Relaxed structures from a DFT study of interstitial H near the interface of GeO2 on Ge(001)

They can include metastable forms and reference structures, such as a clean host or a free molecule. Learned potentials proposed many of the starting structures, and made any amorphous part.

A periodic cell (Ge248H13O126, charge +1), relaxed in HSE06:
387
Lattice="11.3532 11.3532 0 -11.3532 11.3532 0 0.4811 -0.3806 28.5721" pbc="T T T"
H -7.034 9.305 0.062
H 4.317 9.322 0.061
O -6.366 16.241 0.123
O 4.999 16.187 0.136
O 5.831 11.822 0.607
O -5.559 11.902 0.569
O -2.771 8.231 0.802
O -8.194 14.197 0.834
O 3.156 14.174 0.85
O -2.78 19.631 0.788
H -0.206 5.434 1.024
H -0.198 16.792 1.014
Ge 2.026 7.428 1.299
Ge -1.584 9.465 1.32
Ge -4.159 12.717 1.308
Ge 7.201 12.706 1.336
Ge 2.013 18.784 1.297
Ge -1.585 20.849 1.331
Ge -9.377 13.016 1.449
Ge -1.175 4.367 1.536
Ge -7.499 9.172 1.496
Ge 3.85 9.185 1.497
Ge 1.951 13.02 1.47
Ge -7.077 15.4 1.51
Ge 4.264 15.384 1.528
Ge -1.179 15.731 1.519
Ge -3.911 18.503 1.621
Ge -3.902 7.116 1.657
Ge -2.75 11.196 2.643
Ge 0.187 8.382 2.673
Ge -8.304 11.181 2.717
Ge 3.033 11.182 2.724
Ge 8.611 11.203 2.676
Ge 0.187 19.748 2.673
Ge 0.173 2.753 2.757
Ge 2.937 5.638 2.763
Ge -5.452 14.139 2.825
Ge 0.154 14.118 2.765
Ge 5.893 14.131 2.839
Ge 2.927 16.993 2.761
Ge -5.62 8.361 2.859
Ge 5.731 8.374 2.856
Ge -2.623 5.59 3.03
Ge -2.637 16.963 2.998
Ge -1.291 12.614 4.088
Ge 10.078 12.621 4.101
Ge 1.541 4.196 4.197
Ge -9.836 9.881 4.155
Ge -4.167 9.868 4.167
Ge 1.511 9.872 4.157
Ge 7.183 9.87 4.178
Ge -6.865 12.608 4.163
Ge 4.478 12.603 4.171
Ge 1.533 15.555 4.2
Ge -4.103 4.157 4.316
Ge 4.399 6.917 4.274
Ge -1.145 7.03 4.276
Ge -4.101 15.523 4.302
Ge 4.394 18.265 4.276
Ge -1.157 18.392 4.263
Ge -8.336 14.079 5.536
Ge 3.009 14.081 5.538
Ge -2.644 2.689 5.609
Ge -8.394 8.423 5.586
Ge 2.959 8.422 5.587
Ge -2.683 8.456 5.57
Ge 0.102 11.254 5.596
Ge -2.648 14.046 5.598
Ge -2.686 19.811 5.574
Ge 0.111 22.608 5.603
Ge 0.198 5.578 5.698
Ge -5.499 11.254 5.667
Ge 5.848 11.254 5.673
Ge -5.541 16.901 5.706
Ge 0.186 16.94 5.692
Ge 5.809 16.896 5.71
Ge -1.252 4.133 7.041
Ge -4.085 7.019 7.009
Ge -6.951 9.818 7.023
Ge -1.295 9.844 7.044
Ge 4.398 9.817 7.025
Ge 10.06 9.846 7.045
Ge -9.783 12.686 6.972
Ge 1.563 12.683 6.968
Ge -1.254 15.486 7.036
Ge -4.085 18.375 7.012
Ge 1.607 7.003 7.078
Ge -4.066 12.665 7.059
Ge 7.286 12.662 7.062
Ge -6.959 15.458 7.061
Ge 4.39 15.455 7.064
Ge 1.601 18.359 7.075
Ge -2.685 5.581 8.418
Ge -5.509 8.41 8.449
Ge 0.139 8.41 8.45
Ge 5.841 8.412 8.448
Ge -8.377 11.261 8.403
Ge 2.973 11.261 8.401
Ge 0.18 14.078 8.449
Ge -2.686 16.933 8.416
Ge 0.181 2.725 8.452
Ge 3.008 5.56 8.488
Ge -2.676 11.252 8.501
Ge 8.675 11.251 8.503
Ge -5.509 14.068 8.463
Ge 5.843 14.066 8.465
Ge 3.005 16.913 8.486
Ge 0.138 19.765 8.452
Ge -4.096 4.175 9.842
Ge -9.772 9.835 9.832
Ge 1.583 9.833 9.831
Ge -6.96 12.653 9.846
Ge 4.391 12.65 9.846
Ge -4.096 15.53 9.84
Ge -1.229 1.315 9.89
Ge 1.579 4.138 9.898
Ge -6.905 6.98 9.883
Ge -1.279 6.979 9.863
Ge 4.448 6.984 9.883
Ge -4.111 9.825 9.899
Ge 7.238 9.826 9.899
Ge -1.225 12.667 9.891
Ge 1.58 15.487 9.897
Ge -1.281 18.33 9.863
Ge -2.655 14.139 11.247
Ge 0.191 -0.132 11.288
Ge 3.016 2.714 11.311
Ge -2.656 2.786 11.252
Ge 5.845 5.548 11.302
Ge 0.14 5.566 11.286
Ge -8.337 8.436 11.257
Ge -2.683 8.393 11.309
Ge 3.014 8.435 11.26
Ge 8.663 8.392 11.304
Ge -5.577 11.238 11.281
Ge 0.2 11.219 11.288
Ge 5.774 11.239 11.286
Ge 3.02 14.064 11.314
Ge 0.143 16.918 11.282
Ge 5.846 16.896 11.306
Ge 1.59 7.004 12.637
Ge -4.147 12.738 12.571
Ge 7.204 12.739 12.579
Ge 1.595 18.354 12.632
Ge 1.626 1.25 12.72
Ge 4.425 4.147 12.739
Ge -1.252 4.158 12.744
Ge -4.116 6.97 12.723
Ge 7.236 6.969 12.725
Ge -1.209 9.798 12.7
Ge 10.129 9.798 12.695
Ge 1.635 12.597 12.726
Ge -1.248 15.509 12.736
Ge 4.43 15.488 12.749
Ge -6.974 9.837 12.761
Ge 4.379 9.833 12.765
Ge -2.719 11.317 13.891
Ge 8.62 11.311 13.901
Ge 0.217 2.681 14.085
Ge 2.96 5.598 14.09
Ge -5.569 8.372 14.138
Ge 0.249 8.372 14.146
Ge 5.779 8.367 14.146
Ge 0.223 14.035 14.08
Ge -5.502 14.057 14.137
Ge 2.971 16.954 14.088
Ge 0.239 19.726 14.123
Ge -2.679 5.598 14.158
Ge 5.862 14.052 14.162
Ge -2.674 16.949 14.15
Ge -8.362 11.234 14.276
Ge 3.001 11.226 14.291
Ge -4.045 9.867 15.309
Ge 7.3 9.854 15.329
Ge -1.279 12.602 15.373
Ge 10.06 12.604 15.375
Ge 1.615 4.12 15.496
Ge -4.081 15.497 15.54
Ge 1.625 15.47 15.486
Ge -1.173 18.31 15.547
Ge -4.091 4.163 15.566
Ge -1.183 6.962 15.56
Ge 4.272 7.023 15.614
Ge -6.836 12.617 15.649
Ge 4.282 18.382 15.606
Ge 1.573 9.768 15.748
Ge 4.531 12.592 15.676
Ge 1.554 21.123 15.715
Ge -2.189 8.95 16.563
Ge 9.167 8.934 16.56
Ge -0.456 10.77 16.729
Ge 10.89 10.767 16.719
Ge -2.408 2.882 16.792
Ge 5.64 5.428 16.832
Ge -2.396 14.236 16.785
Ge 3.331 3.039 16.915
Ge -0.016 5.261 16.894
Ge -5.319 11.142 16.898
Ge 3.342 14.387 16.903
Ge -0.001 16.616 16.883
Ge 5.642 16.814 16.875
Ge 6.035 11.098 16.961
O -1.25 4.08 17.33
Ge 2.971 8.373 17.317
O -1.255 15.453 17.32
Ge 2.969 19.756 17.259
O 4.502 4.247 17.507
O 4.494 15.606 17.499
H -4.426 11.994 17.798
H 6.935 11.952 17.853
O 6.409 6.414 18.126
H 0.588 5.633 18.228
O -4.962 6.413 18.178
O -2.928 8.812 18.177
O 8.43 8.759 18.181
H 0.604 16.991 18.216
O -2.906 13.53 18.331
O 8.443 13.506 18.333
O 2.558 2.483 18.405
Ge -6.647 9.738 18.38
O -0.518 11.497 18.361
O 10.84 11.487 18.353
O 2.578 13.787 18.385
Ge 4.738 9.664 18.49
O 2.104 7.396 18.592
O 2.136 18.77 18.554
O -0.677 7.471 19.348
O -7.391 11.079 19.264
O -0.622 18.823 19.331
O 3.992 10.994 19.381
O -5.832 8.74 19.605
O 6.731 15.249 19.567
O -4.606 15.28 19.593
Ge 6.464 7.124 19.691
Ge -4.987 7.224 19.726
Ge -2.149 8.389 19.669
O 1.116 9.693 19.665
Ge -2.093 19.722 19.656
O 1.14 21.058 19.668
Ge 0.955 7.964 19.793
O 5.537 8.632 19.778
Ge -3.106 14.381 19.826
Ge 8.229 14.362 19.826
Ge 1.013 19.326 19.778
Ge -0.246 10.764 19.908
Ge 11.125 10.765 19.901
Ge 2.617 14.337 20.031
Ge 2.632 2.982 20.068
O -1.727 3.968 20.193
O -1.73 15.37 20.195
O 3.859 4.205 20.309
O 3.835 15.552 20.267
O 8.024 7.429 20.442
O -3.394 7.466 20.441
O 1.104 15.09 20.401
O 1.129 3.748 20.467
O -1.611 9.831 20.505
O 9.758 9.821 20.492
Ge 5.493 15.784 20.695
Ge -5.839 15.751 20.753
O -5.713 6.148 20.912
Ge -7.362 11.587 20.915
O 0.22 0.669 20.979
O 5.733 6.132 20.964
Ge 3.963 11.614 20.988
O 0.242 12.007 20.988
O -8.425 12.951 21.076
O 2.909 12.973 21.077
O -3.31 13.273 21.152
O 7.986 13.255 21.154
Ge -0.39 3.864 21.301
O -5.734 12.053 21.336
Ge -0.383 15.23 21.287
O 1.283 18.901 21.448
O 1.228 7.563 21.471
O 5.578 12.006 21.506
H 5.488 8.504 21.584
O -7.835 10.248 21.91
O 3.45 10.303 22.031
O -0.459 5.385 22.099
Ge -4.762 13.256 22.118
Ge 6.552 13.305 22.141
O -0.412 16.74 22.11
O -5.463 14.863 22.202
O 5.839 14.894 22.158
O -0.642 14.055 22.536
Ge -0.066 1.063 22.65
O -0.657 2.694 22.555
O -5.679 8.404 22.586
O 5.58 8.521 22.57
Ge -0.057 12.424 22.651
Ge 0.394 6.717 22.764
Ge 0.454 18.077 22.753
Ge -6.921 9.505 23.188
O -1.21 11.308 23.266
O 10.129 11.296 23.259
Ge 4.302 9.64 23.372
O -0.911 18.903 23.54
O -0.931 7.533 23.598
O -3.652 17.765 23.568
O 1.33 1.002 23.689
O 3.392 2.922 23.652
O -3.665 6.408 23.701
Ge 6.105 7.078 23.692
O 1.347 12.377 23.688
O 3.412 14.269 23.659
O 4.622 6.157 23.814
Ge -5.247 7.17 23.772
O -4.359 12.885 23.751
O 6.945 12.983 23.793
O 1.69 6.266 23.853
O 1.705 17.645 23.886
H 3.912 14.993 24.046
O 4.66 17.504 23.973
H 4.034 3.445 24.139
O -8.11 8.64 24.124
O -6.289 10.825 24.136
O 3.22 8.614 24.217
O 5.044 10.858 24.317
Ge 3.154 6.893 24.548
Ge -2.116 18.079 24.523
Ge 2.108 2.259 24.616
Ge -2.136 6.707 24.598
O -3.399 10.374 24.602
O 7.918 10.454 24.611
Ge 2.101 13.652 24.615
Ge 3.186 18.308 24.563
Ge -4.765 11.454 24.652
Ge 6.59 11.57 24.723
O 0.956 3.528 24.904
Ge -1.796 11.059 24.897
Ge 9.552 11.093 24.897
O 0.944 14.922 24.872
O 6.011 8.202 25.016
O -1.324 5.242 25.101
O -1.354 16.617 25.082
O -5.315 8.225 25.174
O -0.897 9.755 25.603
O 10.411 9.784 25.634
H -1.808 12.324 25.73
H 9.556 12.375 25.705
O -2.688 19.004 25.894
Ge -0.144 4.305 25.989
O -2.635 7.604 26.022
O -8.529 12.91 26.04
Ge -0.155 15.688 25.967
O 2.784 12.959 26.06
O 3.115 6.579 26.255
O -4.922 12.011 26.296
O 3.066 18.058 26.286
Ge 7.038 8.013 26.426
O -9.7 10.282 26.433
O 1.669 10.311 26.429
O 6.44 12.098 26.37
Ge -4.268 7.998 26.533
O -1.001 3.012 26.806
O 0.597 7.769 26.834
O -1.014 14.394 26.775
Ge 0.215 9.459 26.881
O 0.486 19.137 26.928
Ge 0.179 20.843 26.912
Ge -8.689 11.532 27.078
Ge 2.633 11.582 27.1
O 0.817 5.125 27.206
O 6.379 6.592 27.169
O 0.803 16.503 27.184
O -4.967 6.599 27.288
Ge 1.765 6.598 27.426
O 6.81 9.45 27.365
O -7.159 10.766 27.432
Ge 1.723 17.993 27.433
O -4.458 9.443 27.489
O 4.174 10.835 27.461
Ge -5.422 10.922 27.551
Ge 5.908 10.957 27.57
O -3.254 4.34 27.678
O -3.265 15.714 27.662
Ge -2.016 3.222 28.229
Ge -2.02 14.595 28.207
Ge -4.417 5.409 28.447
O -0.466 9.868 28.436
Ge -4.429 16.805 28.398
O -9.547 12.009 28.515
O 1.762 12.032 28.534
O -2.759 13.028 28.533
O -0.498 21.296 28.458
O 8.59 13.01 28.553

A periodic cell (Ge248H13O126, net moment 1 μB), relaxed in HSE06:
387
Lattice="11.3532 11.3532 0 -11.3532 11.3532 0 0.4811 -0.3806 28.5721" pbc="T T T"
H -7.003 9.31 0.084
H 4.348 9.251 0.063
O -6.317 16.202 0.116
O 4.993 16.213 0.137
O 5.921 11.709 0.589
O -5.542 11.912 0.576
O -2.781 8.241 0.817
O -8.182 14.197 0.834
O 3.155 14.183 0.849
O -2.761 19.621 0.812
H -0.197 5.437 1.032
H -0.203 16.811 1.058
Ge 2.009 7.428 1.298
Ge -1.595 9.479 1.327
Ge -4.146 12.723 1.321
Ge 7.223 12.675 1.314
Ge 2.05 18.799 1.319
Ge -1.569 20.84 1.334
Ge -9.37 13.017 1.436
Ge -1.169 4.366 1.532
Ge -7.476 9.183 1.516
Ge 3.851 9.165 1.49
Ge 1.949 13.02 1.451
Ge -7.06 15.402 1.502
Ge 4.271 15.388 1.522
Ge -1.178 15.743 1.556
Ge -3.919 18.488 1.587
Ge -3.901 7.115 1.665
Ge 2.943 5.641 2.749
Ge 0.185 8.389 2.673
Ge -8.299 11.189 2.72
Ge -2.749 11.201 2.663
Ge 3.035 11.177 2.701
Ge 8.633 11.2 2.678
Ge 0.203 19.747 2.677
Ge 0.182 2.751 2.751
Ge 5.735 8.361 2.846
Ge -5.447 14.144 2.832
Ge 0.164 14.119 2.769
Ge 5.902 14.11 2.808
Ge 2.942 16.994 2.77
Ge -5.609 8.362 2.879
Ge -2.618 5.586 3.028
Ge -2.654 16.973 3.007
Ge 1.514 9.878 4.15
Ge -1.283 12.62 4.096
Ge 10.09 12.62 4.101
Ge 1.551 4.197 4.187
Ge -9.829 9.885 4.157
Ge -4.162 9.87 4.183
Ge 7.188 9.863 4.164
Ge -6.861 12.613 4.166
Ge 4.479 12.598 4.153
Ge 1.542 15.555 4.203
Ge -4.103 4.143 4.298
Ge 4.402 6.914 4.27
Ge -1.146 7.034 4.273
Ge -4.101 15.526 4.313
Ge 4.403 18.263 4.288
Ge -1.157 18.396 4.261
Ge -8.334 14.083 5.537
Ge 3.018 14.078 5.532
Ge -2.641 2.687 5.602
Ge -8.391 8.425 5.588
Ge 2.961 8.423 5.578
Ge -2.679 8.454 5.575
Ge -11.235 11.257 5.606
Ge 0.108 11.255 5.597
Ge -2.646 14.049 5.604
Ge -2.682 19.814 5.572
Ge 0.203 5.578 5.688
Ge -5.502 11.257 5.672
Ge 5.85 11.25 5.657
Ge -5.545 16.902 5.712
Ge 0.186 16.94 5.687
Ge 5.818 16.885 5.706
Ge -1.25 4.134 7.033
Ge -4.083 7.014 7.007
Ge -6.953 9.82 7.026
Ge -1.291 9.845 7.044
Ge 4.399 9.819 7.016
Ge 10.06 9.849 7.045
Ge -9.78 12.689 6.972
Ge 1.568 12.686 6.965
Ge -1.253 15.49 7.038
Ge -4.084 18.378 7.01
Ge 1.607 7.004 7.072
Ge -4.067 12.668 7.061
Ge 7.285 12.659 7.053
Ge -6.961 15.459 7.065
Ge 4.394 15.452 7.062
Ge 1.599 18.36 7.073
Ge 0.18 2.727 8.447
Ge -2.683 5.579 8.415
Ge -5.51 8.407 8.443
Ge 0.14 8.409 8.448
Ge 5.841 8.416 8.444
Ge -8.38 11.263 8.405
Ge 2.975 11.262 8.396
Ge 0.182 14.081 8.446
Ge -2.687 16.937 8.417
Ge 3.005 5.562 8.487
Ge -2.677 11.251 8.499
Ge 8.674 11.252 8.5
Ge -5.511 14.069 8.466
Ge 5.846 14.063 8.461
Ge 3.005 16.914 8.48
Ge 0.135 19.766 8.451
Ge -4.096 4.174 9.838
Ge -9.777 9.838 9.833
Ge 1.583 9.835 9.825
Ge -6.963 12.654 9.848
Ge 4.391 12.652 9.844
Ge -4.099 15.534 9.84
Ge -1.231 1.318 9.887
Ge 1.575 4.138 9.897
Ge -6.909 6.983 9.877
Ge -1.282 6.979 9.861
Ge 4.445 6.987 9.878
Ge -4.114 9.822 9.893
Ge 7.236 9.829 9.898
Ge -1.227 12.669 9.884
Ge 1.579 15.491 9.895
Ge -1.284 18.335 9.864
Ge -2.658 2.785 11.25
Ge -2.657 14.14 11.241
Ge 0.184 -0.131 11.289
Ge 3.011 2.714 11.312
Ge -5.509 5.548 11.298
Ge 0.134 5.564 11.283
Ge 5.84 5.553 11.3
Ge -8.342 8.439 11.254
Ge -2.689 8.393 11.306
Ge 3.012 8.438 11.255
Ge 8.659 8.396 11.308
Ge -5.581 11.234 11.278
Ge 0.196 11.221 11.28
Ge 5.772 11.242 11.285
Ge 3.019 14.068 11.31
Ge 0.14 16.921 11.28
Ge 1.584 7.006 12.626
Ge -4.148 12.733 12.562
Ge 7.203 12.74 12.578
Ge 1.588 18.362 12.63
Ge 1.619 1.249 12.723
Ge 4.421 4.148 12.736
Ge -1.257 4.157 12.742
Ge -4.122 6.971 12.723
Ge 7.226 6.975 12.727
Ge -1.216 9.801 12.691
Ge 10.12 9.806 12.702
Ge 1.627 12.603 12.717
Ge -1.254 15.511 12.731
Ge 4.426 15.5 12.741
Ge -6.981 9.837 12.762
Ge 4.374 9.837 12.761
Ge -2.723 11.317 13.889
Ge 8.609 11.315 13.915
Ge 0.207 2.679 14.087
Ge 2.95 5.602 14.08
Ge -5.578 8.373 14.141
Ge 0.24 8.374 14.131
Ge 5.768 8.374 14.15
Ge 0.215 14.037 14.074
Ge -5.502 14.05 14.124
Ge 5.861 14.066 14.148
Ge -2.685 16.946 14.145
Ge 2.966 16.964 14.082
Ge 0.232 19.731 14.126
Ge -2.685 5.597 14.156
Ge -8.37 11.231 14.281
Ge 2.989 11.231 14.279
Ge -4.049 9.865 15.307
Ge 7.277 9.866 15.346
Ge -1.285 12.606 15.372
Ge 10.052 12.609 15.39
Ge 1.609 4.122 15.487
Ge -1.185 6.962 15.55
Ge -4.088 15.486 15.531
Ge 1.61 15.485 15.472
Ge -1.192 18.316 15.538
Ge -4.093 4.164 15.568
Ge 4.253 7.027 15.605
Ge -6.837 12.618 15.64
Ge 4.514 12.619 15.645
Ge 4.268 18.388 15.613
Ge 1.555 9.77 15.731
Ge 1.543 21.123 15.73
Ge -2.193 8.943 16.56
Ge 9.15 8.934 16.565
Ge -0.467 10.767 16.723
Ge 10.872 10.763 16.73
Ge -2.411 2.891 16.811
Ge 5.633 5.429 16.803
Ge -2.398 14.238 16.791
Ge 3.327 3.04 16.901
Ge -0.015 5.267 16.889
Ge -5.326 11.141 16.895
Ge 6 11.146 16.947
Ge 3.33 14.405 16.879
Ge -0.013 16.63 16.873
Ge 5.636 16.819 16.869
O -1.252 4.093 17.342
Ge 2.95 8.391 17.299
O -1.258 15.461 17.316
Ge 2.951 19.754 17.284
O 4.486 4.259 17.499
O 4.481 15.617 17.488
H -4.43 11.993 17.794
H 6.906 12 17.833
O 6.47 6.429 18.031
H 0.599 5.655 18.214
O -4.961 6.41 18.17
O -2.924 8.785 18.173
O 8.438 8.755 18.189
H 0.602 17.02 18.196
O -2.875 13.516 18.338
O 8.441 13.518 18.35
O 2.526 2.438 18.357
Ge -6.644 9.729 18.381
O -0.53 11.482 18.356
O 10.789 11.463 18.368
O 2.57 13.796 18.354
Ge 4.683 9.726 18.451
O 2.097 7.423 18.588
O 2.12 18.787 18.591
O -7.381 11.073 19.26
O -0.669 7.466 19.366
O 3.897 10.967 19.42
O -0.632 18.806 19.37
O -4.637 15.236 19.517
Ge 6.422 7.141 19.608
O -5.82 8.735 19.599
O 5.546 8.673 19.638
O 6.694 15.235 19.564
Ge -4.989 7.21 19.725
Ge -2.149 8.37 19.673
O 1.095 9.702 19.693
Ge -2.12 19.688 19.677
O 1.102 21.066 19.696
Ge 0.962 7.971 19.816
Ge -3.126 14.378 19.823
Ge 8.194 14.359 19.849
Ge 0.995 19.333 19.826
Ge -0.275 10.764 19.914
Ge 11.068 10.751 19.925
Ge 2.562 2.915 20.031
Ge 2.574 14.36 19.998
O -1.788 3.992 20.239
O -1.774 15.39 20.215
O 3.8 4.112 20.272
O 1.051 15.122 20.308
O 3.805 15.557 20.268
O 1.054 3.688 20.396
O -3.395 7.443 20.437
O 7.972 7.385 20.409
O -1.641 9.826 20.502
O 9.717 9.79 20.519
Ge -5.892 15.735 20.645
O 5.565 6.119 20.742
Ge 5.465 15.775 20.701
O -5.731 6.142 20.903
Ge -7.384 11.578 20.914
O 0.129 0.681 20.984
Ge 3.862 11.631 21.018
O 0.17 12.034 20.977
O -8.523 12.882 21.043
O 2.806 12.997 21.046
O 7.944 13.241 21.162
O -3.342 13.283 21.157
Ge -0.417 3.868 21.306
O -5.782 12.111 21.339
Ge -0.393 15.263 21.27
H 5.374 8.761 21.437
O 5.501 12.052 21.439
O 1.261 7.555 21.482
O 1.284 18.933 21.495
O -7.815 10.221 21.901
O -0.415 5.396 22.087
Ge -4.801 13.311 22.119
Ge 6.5 13.286 22.145
O -5.476 14.927 22.135
O -0.385 16.772 22.082
O 3.296 10.447 22.153
O 5.828 14.899 22.168
O 5.505 8.712 22.404
O -0.581 14.104 22.547
O -0.663 2.714 22.578
O -5.647 8.406 22.588
Ge -0.074 12.446 22.65
Ge -0.098 1.072 22.666
Ge 0.435 6.716 22.791
Ge 0.48 18.071 22.804
Ge -6.897 9.499 23.188
Ge 4.295 9.616 23.319
O 10.096 11.32 23.289
O -1.269 11.373 23.264
O 3.408 2.886 23.632
Ge 6.22 6.778 23.572
O -0.913 7.539 23.591
O 3.478 14.12 23.627
O 1.317 0.995 23.678
O -3.634 6.417 23.711
O 1.304 12.332 23.71
O -0.846 18.86 23.654
Ge -5.212 7.179 23.78
O -4.4 12.932 23.751
O 6.9 12.924 23.783
H 3.808 3.705 23.945
O 1.679 6.273 23.923
O -3.482 17.391 23.898
O 1.781 17.596 23.871
O 4.578 5.995 23.968
H 3.97 14.864 23.986
O 4.708 17.502 23.987
O -8.081 8.629 24.122
O -6.285 10.831 24.132
O 3.223 8.59 24.196
O 5.019 10.792 24.369
Ge 2.116 2.248 24.597
Ge -2.105 6.722 24.604
Ge 3.196 6.885 24.583
O -3.406 10.42 24.627
O 7.925 10.423 24.645
Ge 2.166 13.55 24.611
Ge 3.227 18.298 24.569
Ge -4.778 11.496 24.653
Ge 6.562 11.504 24.72
Ge -2.013 17.98 24.671
O 6.131 8.055 24.831
O 0.983 3.528 24.915
Ge -1.8 11.103 24.909
Ge 9.547 11.068 24.932
O 1.11 14.875 24.967
O -1.305 5.252 25.112
O -5.287 8.242 25.175
O -1.085 16.624 25.244
O -0.861 9.809 25.584
O 10.477 9.772 25.613
H 9.558 12.329 25.771
H -1.803 12.357 25.758
Ge -0.124 4.308 25.991
O -2.608 7.635 26.02
O 2.863 12.816 26.025
O -8.538 12.855 26.008
O -2.603 18.982 25.998
Ge 0.034 15.624 26.092
O 3.069 6.688 26.319
Ge 7.049 7.932 26.299
O -4.936 12.04 26.303
O 3.12 18.095 26.299
O 6.433 12.051 26.373
Ge -4.241 8.02 26.534
O -9.648 10.19 26.488
O 1.712 10.181 26.529
O -0.995 3.017 26.798
O 0.454 7.739 26.948
Ge 0.177 9.45 26.91
O -0.875 14.346 26.877
Ge 0.195 20.785 26.916
O 0.502 19.075 26.977
O 6.38 6.534 27.108
Ge -8.684 11.501 27.075
Ge 2.657 11.502 27.124
O 0.83 5.11 27.221
O -4.936 6.617 27.287
O 6.737 9.347 27.276
O 1.01 16.428 27.306
Ge 1.719 6.621 27.446
O -4.439 9.462 27.494
O -7.144 10.77 27.461
Ge 1.804 17.994 27.47
O 4.187 10.813 27.588
Ge -5.409 10.938 27.556
Ge 5.929 10.878 27.552
O -3.207 15.692 27.645
O -3.255 4.337 27.688
Ge -2.006 3.222 28.222
Ge -1.974 14.586 28.233
Ge -4.4 16.787 28.337
Ge -4.411 5.419 28.447
O -0.538 9.915 28.439
O -9.543 12.016 28.503
O 1.756 12.047 28.514
O 8.61 13.005 28.545
O -0.493 21.271 28.45
O -2.727 13.023 28.557
